Relaxed surfaces of AgInHg6O4Si4F24 (P1)

Miller indices refer to the conventional cell with roughly a = 7.1 Å, b = 13.8 Å, c = 7.0 Å, alpha = 59.6°, beta = 60.2°, gamma = 59.9°. A slab's termination, or an adsorbate's site, needn't be the most stable one. Unless it was free, the lattice is the bulk crystal's, which may come from another functional.

A (121) slab (2 Ag, 48 F, 12 Hg, 2 In, 8 O and 8 Si atoms), relaxed in r2SCAN with the first 32 atoms held:
80
Lattice="7.0974 0 0 -0.48 11.8504 0 0 0 25.9907" pbc="T T F"
F 5.522 2.517 11.021
F 0.842 2.681 11.045
F 6.633 4.666 11.048
F 4.034 8.563 11.003
F 1.655 8.469 11.062
F 2.813 10.618 11.087
Hg 2.992 1.301 11.231
Ag 6.149 7.316 11.18
F 5.137 11.721 11.422
F 3.14 3.797 11.465
F 1.87 5.844 11.521
F 6.449 9.741 11.524
F 4.256 5.871 11.6
F 0.451 11.845 11.599
Si 6.693 3.285 11.987
Si 2.862 9.193 11.981
F 6.82 1.92 12.972
F 5.457 3.855 12.986
F 2.901 7.728 12.966
F 1.66 9.785 13.025
F 4.053 9.814 13.02
F 0.758 4.124 13.052
O 3.251 1.152 13.42
In 1.548 6.196 13.614
O 6.731 6.971 13.558
Hg 5.197 0.19 13.851
Hg 3.154 3.128 14.127
Hg 6.515 8.934 14.173
Hg 1.633 0.032 14.329
Hg 5.018 5.947 14.299
O 3.054 5.144 14.589
O 6.353 10.921 14.833
F 3.181 2.41 6.75
F 6.373 9.381 6.946
F 4.688 6.683 7.199
Hg 1.424 2.81 7.553
O 6.631 3.412 7.868
O 3.114 9.255 7.906
In 5.041 8.447 8.094
Hg 6.573 5.384 8.458
Hg 1.396 8.27 8.455
Hg 5.072 2.264 8.604
Hg 2.973 11.166 8.55
O 6.712 7.37 8.962
O 3.331 1.247 9.151
F 6.848 0.562 9.495
F 1.984 4.561 9.47
F 4.37 4.555 9.524
F 5.327 10.241 9.456
F 3.164 6.603 9.588
F 0.599 10.49 9.586
Si 3.154 5.204 10.501
Si 6.446 11.099 10.535
F 4.302 8.148 15.169
F 5.459 2.299 15.253
F 6.713 4.447 15.384
F 1.908 7.614 15.379
F 2.776 9.915 15.522
F 0.718 2.305 15.645
F 3.396 0.678 16.265
Si 3.111 8.494 16.345
Si 6.49 3.09 16.38
F 6.558 7.056 16.806
Hg 5.326 11.395 16.939
F 5.121 3.787 17.043
F 0.897 11.74 17.03
F 3.547 7.058 17.092
Ag 2.695 4.696 17.166
F 4.421 9.369 17.21
F 6.273 1.646 17.406
F 0.393 3.752 17.527
F 2.005 8.836 17.486
Si 2.601 0.669 17.81
F 2.703 2.269 17.831
Si 6.772 6.961 18.36
F 3.457 11.755 18.378
F 1.08 6.322 18.628
F 5.675 6.056 18.989
F 6.687 8.386 18.981
F 1.838 0.535 19.214

A (141) slab (4 Ag, 96 F, 24 Hg, 4 In, 16 O and 16 Si atoms), relaxed in r2SCAN with the first 67 atoms held:
160
Lattice="7.0974 0 0 -0.4236 20.1377 0 0 0 28.0689" pbc="T T F"
F 0.335 2.615 11.647
F 4.999 2.611 11.599
F 1.465 0.095 11.671
F 1.175 10.162 11.72
F 3.554 10.273 11.725
F 0.129 12.672 11.683
F 3.882 0.215 11.784
In 1.068 6.837 12.511
O 2.575 5.416 12.707
Hg 0.717 16.703 12.658
F 6.181 0.89 12.768
Si 6.203 2.587 12.797
F 5.969 10.941 12.827
Si 5.96 12.619 12.794
F 5.905 14.297 12.795
O 2.352 15.224 12.822
Si 2.636 0.171 12.903
F 2.576 1.841 12.924
F 6.171 4.248 12.861
Hg 4.538 6.241 12.93
O 6.251 7.505 12.908
F 2.421 8.464 12.856
Si 2.382 10.229 12.888
O 5.868 17.739 12.855
F 2.339 18.626 12.929
F 2.333 11.909 12.971
Hg 4.25 16.301 12.96
F 4.657 12.621 13.877
F 1.401 0.066 14.048
F 4.911 2.536 13.986
F 0.2 2.513 14.066
F 1.18 10.117 14.082
F 3.573 10.143 14.095
F -0.029 12.622 14.093
F 3.799 0.248 14.256
Ag 2.092 3.938 14.55
Hg 6.035 8.762 14.536
Hg 2.032 13.903 14.54
Hg 5.771 18.955 14.567
F 1.267 7.333 14.833
F 0.999 17.538 14.993
F 3.432 17.541 15.04
F 4.696 4.951 15.113
F -0.023 5.062 15.118
F 3.65 7.461 15.076
F 4.562 15.021 15.064
F -0.118 15.141 15.178
In 4.589 1.626 15.904
O 6.095 0.205 16.1
Hg 4.237 11.492 16.052
F 5.942 3.252 16.25
F 2.392 5.729 16.22
Si 2.384 7.407 16.187
F 2.328 9.085 16.188
O 5.873 10.012 16.215
O 2.291 12.528 16.248
F 2.18 15.816 16.161
Si 2.203 17.513 16.19
Hg 0.961 1.029 16.323
O 2.675 2.293 16.301
Si 5.903 5.018 16.281
F 5.86 13.414 16.322
Si 5.733 15.097 16.296
F 5.673 16.767 16.317
F 2.17 19.174 16.254
F 5.853 6.698 16.364
Hg 0.674 11.089 16.353
F 5.914 18.607 5.612
F 2.837 3.147 6.61
F 4.678 10.241 7.244
F 3.708 12.799 7.173
Hg 5.95 17.764 7.363
Hg 2.668 4.65 7.847
Ag 2.393 14.527 7.815
F 3.619 7.761 7.969
F 0.047 15.14 8.044
F 4.805 15.337 8.023
F 5.065 5.235 8.215
F 1.241 7.999 8.21
Hg 5.859 8.726 8.236
F 1.234 17.865 8.174
F 0.33 5.331 8.342
F 3.618 17.914 8.266
In 4.386 11.744 8.752
F 5.804 13.427 9.096
Si 2.554 7.934 9.247
F 2.676 9.605 9.235
Si 5.945 15.144 9.227
F 2.51 6.159 9.309
F 6.03 16.918 9.304
O 6.215 0.281 9.448
Si 6.193 5.229 9.447
O 6.053 10.664 9.435
Si 2.383 17.869 9.387
F 2.343 19.573 9.398
Hg 0.911 1.358 9.544
Hg 4.439 1.398 9.513
F 6.327 3.578 9.461
F 6.14 6.971 9.506
Hg 0.79 11.54 9.54
F 2.382 16.183 9.463
O 2.662 2.531 9.63
O 2.605 12.492 9.635
F 3.775 7.835 10.384
F 0.018 15.063 10.41
F 4.755 15.194 10.415
F 4.957 5.211 10.594
F 1.408 7.843 10.566
F 1.115 17.853 10.581
F 3.543 17.86 10.663
F 0.259 5.423 10.806
Hg 5.717 19.075 11.083
Ag 5.674 9.234 11.233
Hg 2.559 13.87 11.167
Hg 2.631 3.861 11.255
F 4.852 12.589 11.501
F 1.089 7.436 17.267
F 0.951 17.469 17.414
F 3.318 17.5 17.439
F -0.012 4.876 17.475
F 4.729 4.864 17.484
F 3.477 7.496 17.486
F 4.546 14.973 17.472
F -0.173 15.089 17.577
Hg 2.438 3.647 17.955
Hg 5.758 8.64 17.98
Hg 2.308 13.846 17.962
F 4.932 1.586 18.135
Ag 5.264 18.913 18.096
F 2.709 10.908 18.323
F 0.014 2.292 18.418
F 5.378 11.57 18.484
F 0.289 12.575 18.733
F 0.781 9.802 18.756
F 0.518 19.727 18.775
In 0.358 16.379 19.235
Si 5.846 2.386 19.445
O 2.121 15.313 19.434
F 2.426 1.228 19.48
O 2.281 5.087 19.486
Hg 0.496 6.138 19.524
Si 2.284 9.811 19.507
F 4.508 3.282 19.628
Hg 4.037 6.163 19.575
O 5.817 7.2 19.564
F 3.868 9.362 19.554
Si 5.952 12.722 19.556
F 4.436 13.337 19.61
Hg 3.945 16.252 19.647
F 3.196 19.342 19.572
O 5.695 17.227 19.662
Si 1.693 19.807 19.895
F 1.914 8.308 20.085
F 6.506 14.239 20.056
F 1.364 18.065 20.184
F 5.832 1.101 20.355
F 6.683 3.447 20.363
F 2.075 10.745 20.754
F 6.139 11.879 20.867
F 1.301 20.095 21.391

A (221) slab (3 Ag, 72 F, 18 Hg, 3 In, 12 O and 12 Si atoms), relaxed in r2SCAN with the first 44 atoms held:
120
Lattice="11.8475 0 0 4.5896 11.4694 0 0 0 24.9699" pbc="T T F"
Ag 13.942 6.281 10.632
In 15.802 11.269 10.623
Hg 5.624 0.489 10.775
Hg 7.681 5.761 10.769
F 3.415 1.535 11.52
F 2.072 3.573 11.52
F 9.907 4.919 11.517
F 11.582 7.246 11.511
F 10.223 9.247 11.534
F 11.212 2.936 11.606
F 7.537 8.729 11.559
F 6.07 10.699 11.558
O 14.915 10.926 12.472
F 1.304 1.618 12.642
Hg 8.446 0.293 12.711
O 6.48 1.035 12.736
Si 2.688 2.518 12.675
Si 10.515 3.921 12.75
F 11.96 4.921 12.741
O 6.699 5.352 12.708
F 9.538 7.25 12.723
Si 10.909 8.212 12.697
F 12.276 9.202 12.732
F 8.258 10.684 12.652
F 9.116 2.984 12.762
F 4.083 3.483 12.758
Hg 4.726 6.063 12.808
F 5.512 8.719 12.792
Si 6.879 9.703 12.758
Hg 6.578 3.186 12.981
O 2.775 6.732 12.965
Hg 14.747 8.857 12.997
F 3.285 1.567 13.949
F 1.976 3.559 13.912
F 9.852 4.97 13.909
F 11.703 7.177 13.917
F 10.248 9.131 13.949
F 11.203 3.037 13.998
F 7.618 8.759 13.975
F 6.267 10.712 13.951
Ag 11.512 0.648 14.201
In 13.372 5.636 14.192
Hg 5.251 0.128 14.338
Hg 7.783 6.325 14.344
F 5.059 1.571 6.592
Hg 6.432 0.38 7.275
F 7.895 3.49 7.423
F 8.881 1.318 7.467
F 4.999 4.523 7.485
F 6.197 7.27 7.507
F 4.688 9.178 7.584
Hg 7.294 5.485 7.694
F 12.386 10.41 7.721
F 10.227 3.176 8.057
F 13.692 8.506 8.07
F 3.023 3.551 8.268
Si 8.868 2.446 8.651
F 4.02 7.169 8.725
Si 5.244 8.241 8.767
Si 4.483 3.905 8.885
F 6.652 9.209 8.856
F 11.564 8.627 9.12
Si 13.011 9.482 9.144
F 14.397 10.554 9.149
F 7.398 1.814 9.22
O 12.579 5.044 9.235
Hg 10.77 5.848 9.217
O 8.856 6.685 9.181
F 4.762 2.361 9.265
O 9.102 10.964 9.264
Hg 2.58 0.228 9.365
Hg 12.492 3.019 9.395
O 0.66 0.922 9.476
F 6.055 4.274 9.53
Hg 9.021 8.814 9.474
F 8.647 3.732 9.7
F 9.733 1.551 9.819
F 5.966 7.233 9.952
F 4.545 9.206 10.047
F 3.909 4.801 10.086
F 12.284 10.662 10.137
F 13.651 8.707 10.479
F 5.25 3.716 14.926
F 13.659 10.472 14.939
F 7.536 1.562 15.111
F 3.437 5.317 15.079
F 7.883 3.807 15.194
F 14.122 8.162 15.273
F 9.764 1.64 15.706
F 5.589 5.915 15.781
O 12.396 5.195 15.998
Si 8.496 2.582 16.111
Hg 10.586 6.098 16.174
O 8.758 6.984 16.15
F 15.614 9.928 16.152
O 9.085 11.066 16.19
Hg 2.659 0.494 16.316
O 0.716 1.129 16.298
Si 4.595 4.538 16.267
Hg 8.883 9.02 16.323
Si 13.853 9.498 16.327
Hg 12.382 3.173 16.421
F 3.463 3.317 16.459
F 12.249 9.26 16.457
F 9.551 3.696 16.765
F 6.197 9.709 17.25
F 5.71 3.965 17.27
F 7.791 2.158 17.439
F 3.832 5.479 17.409
F 13.884 10.894 17.353
Ag 4.65 7.579 17.614
F 14.261 8.539 17.601
In 11.391 0.004 17.722
F 10.912 1.775 18.413
F 1.586 0.076 18.717
F 8.061 9.959 18.708
Si 6.449 9.836 19.011
F 4.575 9.858 18.981
F 6.383 8.19 19.06
F 6.463 10.059 20.587

A (120) slab (3 Ag, 72 F, 18 Hg, 3 In, 12 O and 12 Si atoms), relaxed in r2SCAN with the first 43 atoms held:
120
Lattice="7.174 0 0 0.0694 14.0657 0 0 0 28.4439" pbc="T T F"
Hg 3.773 10.704 11.632
Hg 0.085 4.041 12.035
Hg 0.178 11.024 12.006
F 5.456 0.272 12.295
F 5.434 7.115 12.425
F 3.082 13.327 12.903
Si 1.852 0.494 12.989
F 3.082 1.636 12.996
F 0.656 1.681 13.03
F 3.09 6.276 13.012
Si 1.846 7.517 13.013
F 0.668 8.72 12.999
F 3.077 8.685 12.952
O 5.451 10.961 13.045
F 0.731 13.376 12.977
F 0.686 6.327 13.062
O 5.476 4.11 13.197
F 1.976 3.954 13.73
F 1.948 11.051 13.746
In 4.819 5.797 14.192
Hg 5.14 12.822 14.203
Hg 5.441 2.339 14.267
Hg 5.426 9.244 14.256
F 1.912 0.462 14.696
F 1.955 7.544 14.686
F 0.712 5.162 15.346
O 5.193 7.493 15.336
O 5.407 0.579 15.41
Si 1.878 3.995 15.407
F 3.126 5.244 15.385
F 0.718 9.846 15.446
Si 1.891 11.035 15.447
F 0.721 2.773 15.459
F 3.124 2.842 15.471
F 3.125 9.884 15.451
F 0.709 12.222 15.469
F 3.062 12.248 15.528
F 5.457 4.438 16.042
F 5.497 11.27 16.123
Ag 0.205 7.355 16.344
Hg 0.165 0.48 16.438
Hg 3.744 0.799 16.812
Hg 3.72 7.882 16.841
F 5.093 2.557 6.939
F 5.21 9.944 6.869
F 6.775 4.78 7.186
F 6.471 12.351 7.245
F 4.449 4.774 7.515
F 4.211 12.012 7.619
Si 5.715 3.765 7.81
Si 5.632 11.127 7.85
Hg 3.756 0.487 7.89
Hg 3.809 7.434 8.001
F 7.102 2.678 8.1
O 1.823 6.839 8.121
F 7.131 10.373 8.199
F 2.876 9.561 8.252
O 1.739 0.045 8.353
F 2.776 2.616 8.393
F 5.687 0.365 8.861
F 5.752 7.423 8.907
Hg 1.74 5.196 9.27
F 5.5 3.781 9.396
Hg 1.211 8.683 9.351
F 5.253 10.91 9.411
Hg 1.838 12.337 9.354
In 1.274 1.767 9.505
F 4.36 13.178 10.445
F 4.319 1.474 10.488
F 4.398 6.038 10.463
Si 5.467 0.27 10.627
F 6.663 1.533 10.65
O 1.509 3.621 10.565
F 6.756 6.161 10.62
F 4.296 8.381 10.597
F 6.74 13.177 10.567
Si 5.509 7.249 10.696
O 1.838 10.753 10.668
F 6.591 8.553 10.819
F 1.85 0.566 11.227
F 1.881 7.416 11.323
Ag 3.65 3.639 11.614
F 1.937 4.117 17.08
F 1.92 10.992 17.184
F 6.641 2.996 17.595
O 1.83 0.795 17.746
Si 5.554 4.301 17.772
F 6.796 5.404 17.812
Si 5.514 11.329 17.847
F 6.696 12.538 17.79
F 4.347 3.149 17.852
O 1.922 7.99 17.925
F 4.38 10.094 17.923
F 6.762 10.106 17.851
F 4.309 12.489 17.852
F 4.421 5.493 17.993
F 5.479 7.778 18.941
F 5.136 0.615 19.001
In 1.452 9.835 18.986
Hg 1.175 2.976 19.125
Hg 1.899 13.266 19.075
Hg 2.022 6.417 19.264
F 5.814 4.117 19.511
F 5.642 11.352 19.525
F 7.049 1.228 20.087
O 1.834 11.55 20.079
F 2.749 1.9 20.191
F 7.206 8.725 20.176
O 1.98 4.709 20.332
F 2.826 8.993 20.277
Si 5.808 7.674 20.512
Si 5.573 0.484 20.564
Hg 3.885 3.85 20.567
F 4.534 6.658 20.796
Ag 3.816 11.01 20.901
F 4.262 13.706 20.911
F 6.873 6.585 20.997
F 6.532 13.446 21.3
F 5.174 1.807 21.42
F 5.298 8.801 21.521
